Relaxed structures: Pnnm Pd2B(110) on P63/mmc Ru(0001)

4 cells of Pd2B(110) on 14 of Ru(0001), with [1-10] along [5-4-10]; the film is strained by +2.6% and −1.4% in the plane and +0.1% along its normal. The learned potential PET-MAD placed the film on the substrate, for up to three pairs of terminations. DFT then relaxed up to 6 Å on each side of the interface, with the rest of the substrate held and the rest of the film rigid, and the same atoms of each slab alone.

The interface (32 B, 64 Pd and 84 Ru atoms), relaxed in r2SCAN+rVV10:
180
Lattice="-1.3496 7.0126 0 -12.1462 -2.3375 0 0 0 38.4" pbc="T T F"
Ru -12.145 -0.78 6.667
Ru -9.446 -0.78 6.667
Ru -6.747 -0.78 6.667
Ru -10.796 1.557 6.667
Ru -8.097 1.557 6.667
Ru -5.397 1.557 6.667
Ru -2.698 1.557 6.667
Ru -12.145 3.895 6.667
Ru -9.446 3.895 6.667
Ru -6.747 3.895 6.667
Ru -4.048 3.895 6.667
Ru -1.349 3.895 6.667
Ru -5.397 6.232 6.667
Ru -2.698 6.232 6.667
Ru -10.796 -1.558 8.719
Ru -8.097 -1.558 8.719
Ru -12.146 0.78 8.719
Ru -9.447 0.78 8.719
Ru -6.748 0.78 8.719
Ru -4.049 0.78 8.719
Ru -1.349 0.78 8.719
Ru -10.796 3.117 8.719
Ru -8.097 3.117 8.719
Ru -5.398 3.117 8.719
Ru -2.699 3.117 8.719
Ru -6.748 5.455 8.719
Ru -4.049 5.455 8.719
Ru -1.349 5.455 8.719
Ru -12.147 -0.78 10.871
Ru -9.448 -0.78 10.871
Ru -6.749 -0.78 10.871
Ru -10.797 1.557 10.871
Ru -8.098 1.557 10.871
Ru -5.399 1.557 10.871
Ru -2.7 1.557 10.871
Ru -12.147 3.895 10.871
Ru -9.448 3.895 10.871
Ru -6.749 3.895 10.871
Ru -4.049 3.895 10.871
Ru -1.35 3.895 10.871
Ru -5.399 6.232 10.871
Ru -2.7 6.232 10.871
Ru -10.796 -1.559 13.013
Ru -8.098 -1.555 12.998
Ru -12.153 0.782 13.018
Ru -9.464 0.774 13.01
Ru -6.753 0.774 12.996
Ru -4.05 0.777 12.996
Ru -1.349 0.775 13.011
Ru -10.791 3.109 13.012
Ru -8.094 3.122 13.013
Ru -5.388 3.132 13.015
Ru -2.69 3.132 13.018
Ru -4.051 5.443 13.01
Ru -1.353 5.439 13.012
Ru -6.751 5.453 12.996
Ru -12.148 -0.78 15.128
Ru -9.446 -0.778 15.137
Ru -6.747 -0.782 15.132
Ru -8.112 1.555 15.104
Ru -5.413 1.585 15.093
Ru -2.708 1.586 15.111
Ru -12.139 3.878 15.108
Ru -9.431 3.906 15.125
Ru -5.397 6.216 15.124
Ru -2.704 6.204 15.135
Ru -10.8 1.556 15.183
Ru -6.731 3.881 15.154
Ru -4.032 3.886 15.172
Ru -1.335 3.892 15.2
Ru -10.81 -1.607 17.133
Ru -6.735 0.819 17.125
Ru -4.074 0.792 17.089
Ru -1.412 0.754 17.103
Ru -8.063 -1.536 17.174
Ru -9.417 0.798 17.236
Ru -10.723 3.141 17.228
Ru -8.09 3.065 17.229
Ru -6.71 5.458 17.154
Ru -4.059 5.496 17.229
Ru -12.094 0.708 17.324
Ru -1.313 5.526 17.256
Ru -5.42 3.083 17.352
Ru -2.662 3.076 17.351
B -3.978 3.626 18.925
B -1.018 4.048 18.879
B -10.046 2.21 19.046
B -6.918 3.015 19.049
Pd -9.565 -0.848 19.341
Pd -6.237 -0.393 19.317
Pd -3.206 0.159 19.375
Pd -0.262 0.853 19.362
Pd -11.873 3.46 19.609
Pd -8.866 4.048 19.62
Pd -5.686 4.638 19.68
Pd -2.651 5.188 19.68
Pd -8.186 1.445 19.795
Pd -5.165 1.998 19.983
Pd -11.422 0.906 20.092
Pd -2.239 2.584 20.094
B -7.832 -0.971 20.44
B -4.791 -0.028 20.787
B -1.783 0.604 20.84
B -10.955 -1.062 20.901
Pd -10.557 4.971 21.667
Pd -7.51 5.517 21.677
Pd -4.404 6.092 21.726
Pd -1.387 6.722 21.703
Pd -9.981 2.289 22.072
Pd -6.988 2.827 22.062
Pd -3.962 3.443 22.123
Pd -0.928 4.083 22.144
Pd -5.008 0.826 22.945
Pd -11.087 -0.303 23.018
Pd -1.975 1.434 23.01
Pd -8.044 0.26 23.17
B -11.477 1.813 23.461
B -8.452 2.375 23.464
B -5.441 2.935 23.465
B -2.396 3.543 23.488
B -9.285 -1.417 23.61
B -6.262 -0.832 23.602
B -3.23 -0.251 23.625
B -0.182 0.328 23.629
Pd -8.852 4.461 23.933
Pd -11.877 3.898 23.965
Pd -5.832 5.05 23.953
Pd -2.78 5.647 23.977
Pd -9.937 1.874 24.921
Pd -6.9 2.458 24.921
Pd -3.864 3.042 24.921
Pd -0.827 3.627 24.921
Pd -9.397 -0.916 25.589
Pd -6.36 -0.332 25.589
Pd -3.324 0.252 25.589
Pd -0.287 0.837 25.589
Pd -11.82 3.477 26.679
Pd -8.784 4.062 26.679
Pd -5.747 4.646 26.679
Pd -2.71 5.23 26.679
B -10.877 -1.414 26.983
B -7.84 -0.83 26.983
B -4.804 -0.245 26.983
B -1.767 0.339 26.983
B -10.036 2.384 26.974
B -7 2.969 26.974
B -3.963 3.553 26.974
B -0.927 4.137 26.974
Pd -11.287 0.71 27.307
Pd -8.25 1.294 27.307
Pd -5.214 1.879 27.307
Pd -2.177 2.463 27.307
Pd -9.321 -1.325 28.38
Pd -6.284 -0.741 28.38
Pd -3.248 -0.156 28.38
Pd -0.211 0.428 28.38
Pd -10.132 2.899 29
Pd -7.095 3.484 29
Pd -4.059 4.068 29
Pd -1.022 4.652 29
Pd -11.195 0.235 30.192
Pd -8.158 0.819 30.192
Pd -5.122 1.404 30.192
Pd -2.085 1.988 30.192
B -11.608 2.382 30.429
B -8.571 2.966 30.429
B -5.535 3.551 30.429
B -2.498 4.135 30.429
B -9.423 -0.813 30.493
B -6.386 -0.228 30.493
B -3.349 0.356 30.493
B -0.313 0.94 30.493
Pd -12.025 4.537 30.706
Pd -8.989 5.121 30.706
Pd -5.952 5.706 30.706
Pd -2.916 6.29 30.706
Pd -10.061 2.519 31.723
Pd -7.025 3.104 31.723
Pd -3.988 3.688 31.723
Pd -0.952 4.272 31.723

The strained slab of Pnnm Pd2B(110) alone (32 B and 64 Pd atoms), relaxed in r2SCAN+rVV10:
96
Lattice="-1.3496 7.0126 0 -12.1462 -2.3375 0 0 0 26.88" pbc="T T F"
Pd -9.287 -1.397 6.991
Pd -6.253 -0.803 6.993
Pd -3.216 -0.222 6.993
Pd -0.178 0.355 6.991
Pd -11.71 3.007 8.029
Pd -8.674 3.591 8.029
Pd -5.637 4.176 8.029
Pd -2.6 4.76 8.029
B -9.927 1.92 8.221
B -6.89 2.504 8.22
B -3.853 3.089 8.22
B -0.817 3.673 8.221
B -10.772 -1.865 8.304
B -7.736 -1.281 8.305
B -4.699 -0.697 8.306
B -1.663 -0.112 8.306
Pd -11.185 0.28 8.478
Pd -8.15 0.865 8.478
Pd -5.112 1.45 8.478
Pd -2.075 2.034 8.478
Pd -10.554 5.182 9.7
Pd -7.517 5.763 9.7
Pd -4.48 6.348 9.7
Pd -1.444 6.935 9.7
Pd -10.008 2.341 10.32
Pd -6.971 2.924 10.32
Pd -3.934 3.509 10.32
Pd -0.898 4.094 10.32
Pd -11.077 -0.282 11.387
Pd -8.04 0.302 11.387
Pd -5.003 0.885 11.386
Pd -1.967 1.47 11.387
B -9.292 -1.375 11.734
B -6.255 -0.792 11.734
B -3.219 -0.207 11.734
B -0.182 0.378 11.734
B -11.484 1.828 11.715
B -8.447 2.412 11.715
B -5.411 2.996 11.715
B -2.374 3.581 11.715
Pd -11.89 3.943 12.03
Pd -8.854 4.527 12.03
Pd -5.817 5.111 12.03
Pd -2.78 5.696 12.03
Pd -9.923 1.897 13.098
Pd -6.887 2.481 13.098
Pd -3.85 3.066 13.098
Pd -0.814 3.65 13.098
Pd -9.383 -0.893 13.766
Pd -6.346 -0.309 13.766
Pd -3.31 0.275 13.766
Pd -0.273 0.86 13.766
Pd -11.806 3.5 14.856
Pd -8.77 4.085 14.856
Pd -5.733 4.669 14.856
Pd -2.697 5.253 14.856
B -10.863 -1.391 15.16
B -7.827 -0.807 15.16
B -4.79 -0.222 15.16
B -1.754 0.362 15.16
B -10.023 2.407 15.151
B -6.986 2.992 15.151
B -3.95 3.576 15.151
B -0.913 4.16 15.151
Pd -11.273 0.733 15.483
Pd -8.236 1.317 15.483
Pd -5.2 1.902 15.483
Pd -2.163 2.486 15.483
Pd -9.307 -1.302 16.557
Pd -6.271 -0.718 16.557
Pd -3.234 -0.133 16.557
Pd -0.198 0.451 16.557
Pd -10.118 2.922 17.177
Pd -7.082 3.507 17.177
Pd -4.045 4.091 17.177
Pd -1.008 4.675 17.177
Pd -11.181 0.258 18.369
Pd -8.144 0.842 18.369
Pd -5.108 1.427 18.369
Pd -2.071 2.011 18.369
B -11.594 2.405 18.606
B -8.557 2.989 18.606
B -5.521 3.574 18.606
B -2.484 4.158 18.606
B -9.409 -0.79 18.67
B -6.372 -0.205 18.67
B -3.336 0.379 18.67
B -0.299 0.963 18.67
Pd -12.012 4.56 18.883
Pd -8.975 5.144 18.883
Pd -5.939 5.729 18.883
Pd -2.902 6.313 18.883
Pd -10.047 2.542 19.9
Pd -7.011 3.127 19.9
Pd -3.974 3.711 19.9
Pd -0.938 4.295 19.9
